Relaxed structures from a DFT study of these cases:
- a single Ru adatom on bare AlN(10-10)
- a 2-atom Ru cluster on bare AlN(10-10)
- a 3-atom Ru cluster on bare AlN(10-10)
- a 4-atom Ru cluster on bare AlN(10-10)
- a 5-atom Ru cluster on bare AlN(10-10)
- a 6-atom Ru cluster on bare AlN(10-10)

They can include metastable forms and reference structures, such as a clean host or a free molecule. Learned potentials proposed many of the starting structures, and made any amorphous part.

A slab (Al48N48Ru3, net moment 6 μB), relaxed in PBEsol with the first 48 atoms held:
99
Lattice="10.556 0 0 -4.6852 8.7729 0 0 0 27.4" pbc="T T F"
N 8.3 0.931 2
N 0.482 2.393 2
N 3.22 3.856 2
N 5.958 5.318 2
N -1.861 6.78 2
N 0.877 8.242 2
Al 1.306 0.851 2.201
Al 4.044 2.313 2.201
Al 6.782 3.775 2.201
Al -1.037 5.237 2.201
Al 1.701 6.699 2.201
Al 4.439 8.161 2.201
Al 6.656 0.716 2.763
N 3.024 0.928 2.84
Al -1.162 2.178 2.763
N 5.762 2.39 2.84
Al 1.576 3.64 2.763
N -2.057 3.853 2.84
Al 4.313 5.102 2.763
N 0.681 5.315 2.84
Al -3.505 6.564 2.763
N 3.419 6.777 2.84
Al -0.767 8.026 2.763
N -4.399 8.239 2.84
N 6.92 0.221 4.64
N -0.898 1.683 4.64
N 1.84 3.146 4.64
N 4.577 4.608 4.64
N -3.241 6.07 4.64
N -0.503 7.532 4.64
Al -0.01 0.019 4.68
Al 2.728 1.482 4.68
Al 5.466 2.944 4.68
Al -2.352 4.406 4.68
Al 0.386 5.868 4.68
Al 3.124 7.33 4.68
Al 5.277 0.003 5.512
N 1.644 0.218 5.535
Al 8.015 1.465 5.512
N 4.381 1.681 5.535
Al 0.197 2.927 5.512
N 7.119 3.143 5.535
Al 2.935 4.389 5.512
N -0.699 4.605 5.535
Al 5.672 5.852 5.512
N 2.039 6.067 5.535
Al -2.146 7.314 5.512
N 4.776 7.529 5.535
Al 1.375 0.737 7.349
N 8.281 0.947 7.326
N 0.479 2.418 7.326
Al 6.844 3.668 7.346
N 3.224 3.884 7.337
Al -0.982 5.126 7.346
N 5.948 5.337 7.31
N -1.872 6.798 7.31
Al 4.495 8.041 7.349
N 0.851 8.254 7.336
Al 4.112 2.197 7.358
Al 1.76 6.578 7.358
Al 6.634 0.732 8.19
N 3.013 0.959 8.239
Al -1.168 2.189 8.178
Al 1.574 3.667 8.19
N -2.059 3.857 8.244
Al 4.322 5.15 8.221
Al -3.536 6.623 8.177
N 3.399 6.803 8.239
Al -0.812 8.046 8.221
N -4.425 8.287 8.209
N 5.767 2.418 8.25
N 0.655 5.325 8.25
N -3.245 6.077 9.918
N 6.927 0.183 10.036
N -0.88 1.65 10.021
N 1.867 3.118 10.036
Al -2.364 4.428 10.046
Al 2.751 1.412 10.124
Al 5.453 2.914 10.095
N 4.611 4.601 10.05
Al 0.418 5.862 10.095
Al 3.169 7.273 10.124
N -0.517 7.5 10.05
Al -4.652 8.711 10.097
Al 5.201 0.101 10.677
Al 7.986 1.512 10.688
Al 0.174 2.977 10.688
Al 2.896 4.508 10.677
N 1.648 0.195 10.9
N 4.4 1.666 10.91
Al 5.705 5.933 10.921
N 2.04 6.044 10.91
Al -2.231 7.332 10.921
N 4.794 7.512 10.9
N 7.148 3.095 10.957
N -0.676 4.554 10.957
Ru 6.9 4.395 12.571
Ru -1.618 5.484 12.571
Ru -3.502 6.559 13.585

A slab (Al48N48Ru3, net moment 6 μB), relaxed in rev-vdW-DF2 with the first 48 atoms held:
99
Lattice="10.556 0 0 -4.6852 8.7729 0 0 0 27.4" pbc="T T F"
N 8.3 0.931 2
N 0.482 2.393 2
N 3.22 3.856 2
N 5.958 5.318 2
N -1.861 6.78 2
N 0.877 8.242 2
Al 1.306 0.851 2.201
Al 4.044 2.313 2.201
Al 6.782 3.775 2.201
Al -1.037 5.237 2.201
Al 1.701 6.699 2.201
Al 4.439 8.161 2.201
Al 6.656 0.716 2.763
N 3.024 0.928 2.84
Al -1.162 2.178 2.763
N 5.762 2.39 2.84
Al 1.576 3.64 2.763
N -2.057 3.853 2.84
Al 4.313 5.102 2.763
N 0.681 5.315 2.84
Al -3.505 6.564 2.763
N 3.419 6.777 2.84
Al -0.767 8.026 2.763
N -4.399 8.239 2.84
N 6.92 0.221 4.64
N -0.898 1.683 4.64
N 1.84 3.146 4.64
N 4.577 4.608 4.64
N -3.241 6.07 4.64
N -0.503 7.532 4.64
Al -0.01 0.019 4.68
Al 2.728 1.482 4.68
Al 5.466 2.944 4.68
Al -2.352 4.406 4.68
Al 0.386 5.868 4.68
Al 3.124 7.33 4.68
Al 5.277 0.003 5.512
N 1.644 0.218 5.535
Al 8.015 1.465 5.512
N 4.381 1.681 5.535
Al 0.197 2.927 5.512
N 7.119 3.143 5.535
Al 2.935 4.389 5.512
N -0.699 4.605 5.535
Al 5.672 5.852 5.512
N 2.039 6.067 5.535
Al -2.146 7.314 5.512
N 4.776 7.529 5.535
N 8.282 0.948 7.332
N 0.479 2.417 7.332
N 3.223 3.884 7.342
N 5.948 5.339 7.318
N -1.873 6.799 7.318
N 0.852 8.256 7.342
Al 1.375 0.736 7.356
Al 4.111 2.197 7.363
Al 6.842 3.667 7.351
Al -0.981 5.126 7.351
Al 1.76 6.579 7.363
Al 4.496 8.04 7.356
Al 6.635 0.733 8.203
Al -1.169 2.19 8.191
Al 1.573 3.667 8.203
Al 4.32 5.149 8.232
Al -3.534 6.619 8.196
Al -0.81 8.047 8.232
N -4.424 8.286 8.224
N 3.014 0.96 8.252
N 5.766 2.417 8.261
N -2.06 3.859 8.252
N 0.656 5.327 8.261
N 3.398 6.803 8.252
N -3.243 6.074 9.947
N -0.881 1.651 10.039
N 6.928 0.185 10.054
Al 2.749 1.414 10.143
Al 5.455 2.913 10.112
N 1.865 3.119 10.054
Al -2.361 4.422 10.059
N 4.61 4.599 10.066
Al 0.417 5.86 10.112
Al 3.168 7.275 10.143
N -0.514 7.5 10.066
Al -4.653 8.714 10.116
Al 5.205 0.095 10.715
Al 7.99 1.506 10.727
Al 0.176 2.971 10.727
Al 2.898 4.501 10.715
N 1.649 0.193 10.918
N 4.402 1.664 10.928
Al 5.701 5.928 10.947
N 2.041 6.041 10.928
Al -2.225 7.332 10.947
N 4.795 7.51 10.918
N 7.15 3.098 10.971
N -0.679 4.554 10.971
Ru 6.889 4.391 12.628
Ru -1.608 5.49 12.628
Ru -3.491 6.538 13.712

A slab (Al48N48Ru3, net moment 6 μB), relaxed in PBEsol with the first 48 atoms held:
99
Lattice="10.556 0 0 -4.6852 8.7729 0 0 0 27.4" pbc="T T F"
N 8.3 0.931 2
N 0.482 2.393 2
N 3.22 3.856 2
N 5.958 5.318 2
N -1.861 6.78 2
N 0.877 8.242 2
Al 1.306 0.851 2.201
Al 4.044 2.313 2.201
Al 6.782 3.775 2.201
Al -1.037 5.237 2.201
Al 1.701 6.699 2.201
Al 4.439 8.161 2.201
Al 6.656 0.716 2.763
N 3.024 0.928 2.84
Al -1.162 2.178 2.763
N 5.762 2.39 2.84
Al 1.576 3.64 2.763
N -2.057 3.853 2.84
Al 4.313 5.102 2.763
N 0.681 5.315 2.84
Al -3.505 6.564 2.763
N 3.419 6.777 2.84
Al -0.767 8.026 2.763
N -4.399 8.239 2.84
N 6.92 0.221 4.64
N -0.898 1.683 4.64
N 1.84 3.146 4.64
N 4.577 4.608 4.64
N -3.241 6.07 4.64
N -0.503 7.532 4.64
Al -0.01 0.019 4.68
Al 2.728 1.482 4.68
Al 5.466 2.944 4.68
Al -2.352 4.406 4.68
Al 0.386 5.868 4.68
Al 3.124 7.33 4.68
Al 5.277 0.003 5.512
N 1.644 0.218 5.535
Al 8.015 1.465 5.512
N 4.381 1.681 5.535
Al 0.197 2.927 5.512
N 7.119 3.143 5.535
Al 2.935 4.389 5.512
N -0.699 4.605 5.535
Al 5.672 5.852 5.512
N 2.039 6.067 5.535
Al -2.146 7.314 5.512
N 4.776 7.529 5.535
Al 1.367 0.74 7.35
N 8.29 0.954 7.321
N 0.469 2.414 7.321
Al 6.842 3.657 7.344
N 3.2 3.874 7.335
Al -0.972 5.121 7.344
N 5.943 5.334 7.328
N -1.866 6.8 7.328
N 0.873 8.269 7.335
Al 4.105 2.198 7.352
Al 1.762 6.584 7.351
Al 4.497 8.049 7.35
Al 6.659 0.752 8.215
N 3.011 0.959 8.235
Al -1.175 2.202 8.207
N 5.753 2.419 8.238
Al 1.544 3.658 8.215
N -2.07 3.878 8.224
Al 4.286 5.138 8.189
N 0.662 5.338 8.237
Al -3.525 6.602 8.178
N 3.4 6.805 8.235
Al -0.782 8.069 8.189
N -4.411 8.261 8.218
N 6.947 0.209 10.047
N -0.883 1.655 9.99
N 1.835 3.117 10.047
Al -2.336 4.375 10.047
N 4.583 4.582 10.035
N -3.227 6.044 10.021
N -0.485 7.513 10.035
Al 2.747 1.452 10.115
Al 5.463 2.901 10.086
Al 0.423 5.847 10.085
Al 3.137 7.298 10.115
Al -4.679 8.762 10.088
Al 5.23 0.125 10.682
Al 2.86 4.496 10.682
Al 5.605 5.976 10.666
Al -2.212 7.438 10.666
N 1.645 0.209 10.882
Al 8.048 1.487 10.865
N 4.393 1.67 10.906
Al 0.16 2.912 10.865
N 7.114 3.14 10.882
N -0.694 4.607 10.881
N 2.041 6.051 10.906
N 4.783 7.522 10.882
Ru 7.718 2.879 12.852
Ru -0.812 3.961 12.852
Ru -1.319 2.472 14.643

A slab (Al48N48Ru3, net moment 6 μB), relaxed in rev-vdW-DF2 with the first 48 atoms held:
99
Lattice="10.556 0 0 -4.6852 8.7729 0 0 0 27.4" pbc="T T F"
N 8.3 0.931 2
N 0.482 2.393 2
N 3.22 3.856 2
N 5.958 5.318 2
N -1.861 6.78 2
N 0.877 8.242 2
Al 1.306 0.851 2.201
Al 4.044 2.313 2.201
Al 6.782 3.775 2.201
Al -1.037 5.237 2.201
Al 1.701 6.699 2.201
Al 4.439 8.161 2.201
Al 6.656 0.716 2.763
N 3.024 0.928 2.84
Al -1.162 2.178 2.763
N 5.762 2.39 2.84
Al 1.576 3.64 2.763
N -2.057 3.853 2.84
Al 4.313 5.102 2.763
N 0.681 5.315 2.84
Al -3.505 6.564 2.763
N 3.419 6.777 2.84
Al -0.767 8.026 2.763
N -4.399 8.239 2.84
N 6.92 0.221 4.64
N -0.898 1.683 4.64
N 1.84 3.146 4.64
N 4.577 4.608 4.64
N -3.241 6.07 4.64
N -0.503 7.532 4.64
Al -0.01 0.019 4.68
Al 2.728 1.482 4.68
Al 5.466 2.944 4.68
Al -2.352 4.406 4.68
Al 0.386 5.868 4.68
Al 3.124 7.33 4.68
Al 5.277 0.003 5.512
N 1.644 0.218 5.535
Al 8.015 1.465 5.512
N 4.381 1.681 5.535
Al 0.197 2.927 5.512
N 7.119 3.143 5.535
Al 2.935 4.389 5.512
N -0.699 4.605 5.535
Al 5.672 5.852 5.512
N 2.039 6.067 5.535
Al -2.146 7.314 5.512
N 4.776 7.529 5.535
N 8.29 0.953 7.328
N 0.469 2.414 7.327
N 3.201 3.874 7.34
N 5.944 5.334 7.334
N -1.867 6.8 7.334
N 0.872 8.268 7.34
Al 1.368 0.739 7.357
Al 4.107 2.198 7.359
Al 6.842 3.656 7.35
Al -0.972 5.12 7.35
Al 1.762 6.583 7.358
Al 4.497 8.048 7.357
Al 6.657 0.75 8.226
N 3.012 0.959 8.247
Al -1.174 2.2 8.218
Al 1.546 3.658 8.226
N -2.07 3.877 8.236
Al 4.288 5.137 8.202
Al -3.525 6.603 8.191
N 3.4 6.804 8.248
Al -0.782 8.067 8.202
N -4.412 8.262 8.231
N 5.754 2.419 8.251
N 0.661 5.337 8.251
N -0.883 1.654 10.008
N -3.227 6.044 10.037
N 6.946 0.207 10.063
Al 2.749 1.451 10.135
Al 5.467 2.901 10.106
N 1.837 3.116 10.063
Al -2.335 4.374 10.062
N 4.584 4.581 10.053
Al 0.42 5.843 10.106
Al 3.137 7.296 10.135
N -0.484 7.512 10.053
Al -4.678 8.761 10.108
Al 5.235 0.115 10.72
Al 2.865 4.487 10.72
Al 5.61 5.967 10.705
Al -2.207 7.429 10.705
N 1.649 0.204 10.899
Al 8.048 1.482 10.89
N 4.398 1.665 10.925
Al 0.164 2.909 10.89
N 7.122 3.136 10.899
N -0.695 4.599 10.899
N 2.042 6.045 10.925
N 4.786 7.517 10.899
Ru 7.716 2.861 12.901
Ru -0.796 3.953 12.901
Ru -1.278 2.397 14.677

A slab (Al48N48Ru4), relaxed in r2SCAN+rVV10 with the first 48 atoms held:
100
Lattice="10.556 0 0 -4.6852 8.7729 0 0 0 27.4" pbc="T T F"
N 8.3 0.931 2
N 0.482 2.393 2
N 3.22 3.856 2
N 5.958 5.318 2
N -1.861 6.78 2
N 0.877 8.242 2
Al 1.306 0.851 2.201
Al 4.044 2.313 2.201
Al 6.782 3.775 2.201
Al -1.037 5.237 2.201
Al 1.701 6.699 2.201
Al 4.439 8.161 2.201
Al 6.656 0.716 2.763
N 3.024 0.928 2.84
Al -1.162 2.178 2.763
N 5.762 2.39 2.84
Al 1.576 3.64 2.763
N -2.057 3.853 2.84
Al 4.313 5.102 2.763
N 0.681 5.315 2.84
Al -3.505 6.564 2.763
N 3.419 6.777 2.84
Al -0.767 8.026 2.763
N -4.399 8.239 2.84
N 6.92 0.221 4.64
N -0.898 1.683 4.64
N 1.84 3.146 4.64
N 4.577 4.608 4.64
N -3.241 6.07 4.64
N -0.503 7.532 4.64
Al -0.01 0.019 4.68
Al 2.728 1.482 4.68
Al 5.466 2.944 4.68
Al -2.352 4.406 4.68
Al 0.386 5.868 4.68
Al 3.124 7.33 4.68
Al 5.277 0.003 5.512
N 1.644 0.218 5.535
Al 8.015 1.465 5.512
N 4.381 1.681 5.535
Al 0.197 2.927 5.512
N 7.119 3.143 5.535
Al 2.935 4.389 5.512
N -0.699 4.605 5.535
Al 5.672 5.852 5.512
N 2.039 6.067 5.535
Al -2.146 7.314 5.512
N 4.776 7.529 5.535
Al 1.374 0.735 7.344
N 8.283 0.947 7.32
Al 4.107 2.201 7.345
N 0.48 2.416 7.32
Al 6.835 3.67 7.33
N 3.22 3.885 7.336
Al -0.979 5.134 7.33
N 5.951 5.34 7.317
Al 1.759 6.584 7.345
N -1.875 6.797 7.316
Al 4.497 8.041 7.344
N 0.852 8.258 7.335
Al 6.637 0.74 8.185
N 3.018 0.959 8.219
Al -1.171 2.197 8.167
N 5.761 2.421 8.231
Al 1.565 3.669 8.188
N -2.064 3.864 8.198
Al 4.32 5.152 8.213
N 0.657 5.331 8.231
Al -3.528 6.61 8.203
N 3.397 6.799 8.22
Al -0.812 8.048 8.214
N -4.416 8.27 8.193
N 6.919 0.186 10.023
N -0.878 1.649 9.975
N 1.871 3.126 10.025
Al -2.357 4.418 9.973
N -3.234 6.057 9.976
N -0.527 7.498 10.048
Al 2.754 1.43 10.091
Al 5.435 2.914 10.063
N 4.619 4.609 10.051
Al 0.427 5.877 10.062
Al 3.151 7.281 10.091
Al -4.662 8.732 10.056
Al 5.201 0.095 10.668
Al 8.037 1.446 10.73
Al 0.209 2.891 10.748
Al 2.899 4.505 10.669
N 1.633 0.231 10.842
N 7.165 3.067 10.83
N -0.661 4.523 10.823
N 4.771 7.545 10.843
N 4.403 1.659 10.876
N 2.044 6.038 10.876
Al 5.676 5.969 10.924
Al -2.243 7.374 10.935
Ru 7.307 3.68 12.706
Ru -1.262 4.7 12.689
Ru 6.313 5.637 13.367
Ru -2.24 6.645 13.356

A slab (Al48N48Ru4, net moment 6 μB), relaxed in r2SCAN+rVV10 with the first 48 atoms held:
100
Lattice="10.556 0 0 -4.6852 8.7729 0 0 0 27.4" pbc="T T F"
N 8.3 0.931 2
N 0.482 2.393 2
N 3.22 3.856 2
N 5.958 5.318 2
N -1.861 6.78 2
N 0.877 8.242 2
Al 1.306 0.851 2.201
Al 4.044 2.313 2.201
Al 6.782 3.775 2.201
Al -1.037 5.237 2.201
Al 1.701 6.699 2.201
Al 4.439 8.161 2.201
Al 6.656 0.716 2.763
N 3.024 0.928 2.84
Al -1.162 2.178 2.763
N 5.762 2.39 2.84
Al 1.576 3.64 2.763
N -2.057 3.853 2.84
Al 4.313 5.102 2.763
N 0.681 5.315 2.84
Al -3.505 6.564 2.763
N 3.419 6.777 2.84
Al -0.767 8.026 2.763
N -4.399 8.239 2.84
N 6.92 0.221 4.64
N -0.898 1.683 4.64
N 1.84 3.146 4.64
N 4.577 4.608 4.64
N -3.241 6.07 4.64
N -0.503 7.532 4.64
Al -0.01 0.019 4.68
Al 2.728 1.482 4.68
Al 5.466 2.944 4.68
Al -2.352 4.406 4.68
Al 0.386 5.868 4.68
Al 3.124 7.33 4.68
Al 5.277 0.003 5.512
N 1.644 0.218 5.535
Al 8.015 1.465 5.512
N 4.381 1.681 5.535
Al 0.197 2.927 5.512
N 7.119 3.143 5.535
Al 2.935 4.389 5.512
N -0.699 4.605 5.535
Al 5.672 5.852 5.512
N 2.039 6.067 5.535
Al -2.146 7.314 5.512
N 4.776 7.529 5.535
Al 1.375 0.744 7.337
N 8.282 0.946 7.324
N 0.48 2.417 7.324
Al 6.841 3.664 7.343
N 3.216 3.879 7.336
Al -0.977 5.127 7.343
N 5.938 5.33 7.292
N -1.86 6.803 7.292
Al 4.489 8.044 7.337
N 0.86 8.258 7.335
Al 4.105 2.193 7.363
Al 1.767 6.582 7.363
Al -3.532 6.615 8.124
Al 6.639 0.734 8.193
Al -1.173 2.198 8.164
N 5.762 2.412 8.244
Al 1.569 3.665 8.193
N -2.055 3.85 8.218
Al 4.315 5.148 8.206
N 0.663 5.326 8.245
Al -0.806 8.05 8.205
N -4.424 8.285 8.182
N 2.997 0.953 8.252
N 3.413 6.813 8.253
N -3.225 6.039 9.814
N -0.894 1.677 10.017
Al -2.36 4.421 10.028
N 4.593 4.598 10.022
N -0.503 7.513 10.021
Al -4.671 8.748 10.023
N 6.943 0.198 10.054
Al 5.441 2.916 10.092
N 1.845 3.113 10.055
Al 0.422 5.873 10.093
Al 2.722 1.399 10.152
Al 3.195 7.289 10.152
Al 5.205 0.102 10.677
Al 7.965 1.566 10.691
Al 0.139 3.027 10.692
Al 2.892 4.504 10.678
Al 5.752 5.883 10.841
Al -2.215 7.265 10.84
N 1.6 0.141 10.91
N 4.385 1.655 10.885
N 7.121 3.134 10.934
N -0.695 4.601 10.937
N 2.058 6.049 10.886
N 4.864 7.523 10.912
Ru 6.888 4.489 12.623
Ru -1.7 5.549 12.628
Ru -3.971 7.445 12.589
Ru 7.198 6.253 14.432

A slab (Al48N48Ru4), relaxed in r2SCAN+rVV10 with the first 48 atoms held:
100
Lattice="10.556 0 0 -4.6852 8.7729 0 0 0 27.4" pbc="T T F"
N 8.3 0.931 2
N 0.482 2.393 2
N 3.22 3.856 2
N 5.958 5.318 2
N -1.861 6.78 2
N 0.877 8.242 2
Al 1.306 0.851 2.201
Al 4.044 2.313 2.201
Al 6.782 3.775 2.201
Al -1.037 5.237 2.201
Al 1.701 6.699 2.201
Al 4.439 8.161 2.201
Al 6.656 0.716 2.763
N 3.024 0.928 2.84
Al -1.162 2.178 2.763
N 5.762 2.39 2.84
Al 1.576 3.64 2.763
N -2.057 3.853 2.84
Al 4.313 5.102 2.763
N 0.681 5.315 2.84
Al -3.505 6.564 2.763
N 3.419 6.777 2.84
Al -0.767 8.026 2.763
N -4.399 8.239 2.84
N 6.92 0.221 4.64
N -0.898 1.683 4.64
N 1.84 3.146 4.64
N 4.577 4.608 4.64
N -3.241 6.07 4.64
N -0.503 7.532 4.64
Al -0.01 0.019 4.68
Al 2.728 1.482 4.68
Al 5.466 2.944 4.68
Al -2.352 4.406 4.68
Al 0.386 5.868 4.68
Al 3.124 7.33 4.68
Al 5.277 0.003 5.512
N 1.644 0.218 5.535
Al 8.015 1.465 5.512
N 4.381 1.681 5.535
Al 0.197 2.927 5.512
N 7.119 3.143 5.535
Al 2.935 4.389 5.512
N -0.699 4.605 5.535
Al 5.672 5.852 5.512
N 2.039 6.067 5.535
Al -2.146 7.314 5.512
N 4.776 7.529 5.535
Al 1.373 0.736 7.345
N 8.285 0.947 7.321
Al 4.105 2.201 7.346
N 0.479 2.415 7.319
Al 6.834 3.668 7.327
N 3.217 3.884 7.337
Al -0.977 5.133 7.328
N 5.949 5.339 7.316
Al 1.761 6.584 7.346
N -1.874 6.798 7.316
Al 4.497 8.042 7.346
N 0.855 8.259 7.335
Al 6.641 0.741 8.188
N 3.016 0.96 8.223
Al -1.167 2.195 8.174
N 5.76 2.418 8.228
Al 1.562 3.665 8.194
N -2.063 3.862 8.188
Al 4.316 5.152 8.212
N 0.658 5.331 8.228
Al -3.532 6.612 8.196
N 3.398 6.801 8.224
Al -0.81 8.052 8.209
N -4.417 8.271 8.198
N 6.927 0.188 10.029
N -0.873 1.649 9.982
N 1.86 3.123 10.035
Al -2.358 4.423 9.954
N 4.612 4.605 10.045
N -3.235 6.057 9.966
N -0.517 7.502 10.042
Al 2.752 1.431 10.1
Al 5.432 2.914 10.056
Al 0.428 5.876 10.057
Al 3.155 7.279 10.1
Al -4.66 8.731 10.069
Al 5.208 0.099 10.666
Al 8.037 1.458 10.741
Al 2.894 4.502 10.669
N 1.645 0.214 10.847
Al 0.191 2.911 10.776
N 7.163 3.079 10.798
N -0.679 4.538 10.794
N 4.406 1.661 10.879
N 2.042 6.037 10.879
Al 5.682 5.952 10.916
Al -2.23 7.367 10.896
N 4.781 7.528 10.851
Ru 7.351 3.563 12.715
Ru -1.217 4.635 12.703
Ru 6.317 5.496 13.339
Ru -2.252 6.57 13.336

A slab (Al48N48Ru4), relaxed in r2SCAN+rVV10 with the first 48 atoms held:
100
Lattice="10.556 0 0 -4.6852 8.7729 0 0 0 27.4" pbc="T T F"
N 8.3 0.931 2
N 0.482 2.393 2
N 3.22 3.856 2
N 5.958 5.318 2
N -1.861 6.78 2
N 0.877 8.242 2
Al 1.306 0.851 2.201
Al 4.044 2.313 2.201
Al 6.782 3.775 2.201
Al -1.037 5.237 2.201
Al 1.701 6.699 2.201
Al 4.439 8.161 2.201
Al 6.656 0.716 2.763
N 3.024 0.928 2.84
Al -1.162 2.178 2.763
N 5.762 2.39 2.84
Al 1.576 3.64 2.763
N -2.057 3.853 2.84
Al 4.313 5.102 2.763
N 0.681 5.315 2.84
Al -3.505 6.564 2.763
N 3.419 6.777 2.84
Al -0.767 8.026 2.763
N -4.399 8.239 2.84
N 6.92 0.221 4.64
N -0.898 1.683 4.64
N 1.84 3.146 4.64
N 4.577 4.608 4.64
N -3.241 6.07 4.64
N -0.503 7.532 4.64
Al -0.01 0.019 4.68
Al 2.728 1.482 4.68
Al 5.466 2.944 4.68
Al -2.352 4.406 4.68
Al 0.386 5.868 4.68
Al 3.124 7.33 4.68
Al 5.277 0.003 5.512
N 1.644 0.218 5.535
Al 8.015 1.465 5.512
N 4.381 1.681 5.535
Al 0.197 2.927 5.512
N 7.119 3.143 5.535
Al 2.935 4.389 5.512
N -0.699 4.605 5.535
Al 5.672 5.852 5.512
N 2.039 6.067 5.535
Al -2.146 7.314 5.512
N 4.776 7.529 5.535
Al 1.367 0.745 7.344
N 8.288 0.95 7.33
N 0.474 2.414 7.33
N 3.207 3.871 7.324
N 5.937 5.329 7.285
N -1.858 6.802 7.285
Al 4.493 8.052 7.344
N 0.871 8.261 7.324
Al 4.108 2.194 7.36
Al 6.848 3.661 7.35
Al -0.979 5.119 7.35
Al 1.764 6.58 7.359
Al -3.536 6.622 8.099
Al 6.644 0.736 8.196
N 2.997 0.952 8.246
Al -1.17 2.193 8.191
N 5.766 2.406 8.243
Al 1.566 3.662 8.196
N -2.055 3.85 8.247
Al 4.304 5.138 8.179
N 0.666 5.32 8.243
N 3.414 6.813 8.247
Al -0.792 8.054 8.179
N -4.428 8.293 8.226
N -3.235 6.058 9.785
N 4.58 4.568 9.963
N -0.471 7.508 9.964
N 6.949 0.202 10.06
Al 2.747 1.421 10.131
N -0.887 1.662 10.063
Al 5.452 2.907 10.099
N 1.84 3.111 10.06
Al -2.366 4.433 10.077
Al 0.424 5.859 10.099
Al 3.164 7.28 10.131
Al -4.66 8.729 10.103
Al 5.207 0.086 10.684
Al 7.953 1.586 10.721
Al 0.132 3.045 10.722
Al 2.905 4.494 10.685
Al 5.747 5.825 10.744
Al -2.165 7.237 10.745
N 1.669 0.142 10.938
N 4.394 1.644 10.882
N 2.062 6.036 10.882
N 4.826 7.465 10.938
N 7.108 3.154 10.971
N -0.702 4.62 10.971
Ru 6.807 4.682 12.62
Ru -1.804 5.719 12.62
Ru 5.597 6.944 12.888
Ru -3.011 7.984 12.889

A slab (Al48N48Ru4, net moment 6 μB), relaxed in r2SCAN+rVV10 with the first 48 atoms held:
100
Lattice="10.556 0 0 -4.6852 8.7729 0 0 0 27.4" pbc="T T F"
N 8.3 0.931 2
N 0.482 2.393 2
N 3.22 3.856 2
N 5.958 5.318 2
N -1.861 6.78 2
N 0.877 8.242 2
Al 1.306 0.851 2.201
Al 4.044 2.313 2.201
Al 6.782 3.775 2.201
Al -1.037 5.237 2.201
Al 1.701 6.699 2.201
Al 4.439 8.161 2.201
Al 6.656 0.716 2.763
N 3.024 0.928 2.84
Al -1.162 2.178 2.763
N 5.762 2.39 2.84
Al 1.576 3.64 2.763
N -2.057 3.853 2.84
Al 4.313 5.102 2.763
N 0.681 5.315 2.84
Al -3.505 6.564 2.763
N 3.419 6.777 2.84
Al -0.767 8.026 2.763
N -4.399 8.239 2.84
N 6.92 0.221 4.64
N -0.898 1.683 4.64
N 1.84 3.146 4.64
N 4.577 4.608 4.64
N -3.241 6.07 4.64
N -0.503 7.532 4.64
Al -0.01 0.019 4.68
Al 2.728 1.482 4.68
Al 5.466 2.944 4.68
Al -2.352 4.406 4.68
Al 0.386 5.868 4.68
Al 3.124 7.33 4.68
Al 5.277 0.003 5.512
N 1.644 0.218 5.535
Al 8.015 1.465 5.512
N 4.381 1.681 5.535
Al 0.197 2.927 5.512
N 7.119 3.143 5.535
Al 2.935 4.389 5.512
N -0.699 4.605 5.535
Al 5.672 5.852 5.512
N 2.039 6.067 5.535
Al -2.146 7.314 5.512
N 4.776 7.529 5.535
N 8.299 0.954 7.324
Al 4.103 2.202 7.343
N 0.479 2.417 7.335
Al 6.841 3.664 7.343
N 3.201 3.867 7.292
N 5.958 5.34 7.292
Al 1.752 6.582 7.337
N -1.878 6.795 7.335
Al 4.508 8.054 7.337
N 0.859 8.256 7.324
Al 1.367 0.731 7.363
Al -0.97 5.119 7.364
Al 4.286 5.152 8.124
Al 6.646 0.736 8.163
N 3.024 0.949 8.243
Al -1.168 2.203 8.193
N 5.763 2.388 8.218
Al 1.578 3.686 8.206
N 8.481 3.863 8.246
Al 7.012 6.588 8.205
N 3.394 6.823 8.182
Al -0.784 8.045 8.192
N 0.676 5.35 8.254
N 6.13 8.263 8.252
N 4.594 4.576 9.813
N 6.925 0.216 10.015
Al 5.459 2.957 10.028
N 1.857 3.137 10.022
N 7.315 6.051 10.02
Al 3.146 7.288 10.022
Al 2.703 1.454 10.091
N 9.663 1.652 10.054
Al -2.316 4.411 10.096
N -0.479 7.507 10.052
Al 0.458 5.826 10.153
Al 5.855 8.71 10.151
Al 5.228 0.102 10.689
Al 7.957 1.567 10.691
Al 0.155 3.042 10.677
Al -2.218 7.413 10.676
Al 3.018 4.423 10.845
Al 5.604 5.801 10.837
N 1.647 0.193 10.884
N 4.383 1.668 10.931
N 7.122 3.14 10.942
N -0.68 4.587 10.887
N 2.126 6.063 10.914
N 4.734 7.453 10.908
Ru 4.147 3.018 12.619
Ru 6.109 4.093 12.635
Ru 3.857 5.993 12.581
Ru 4.428 4.778 14.428
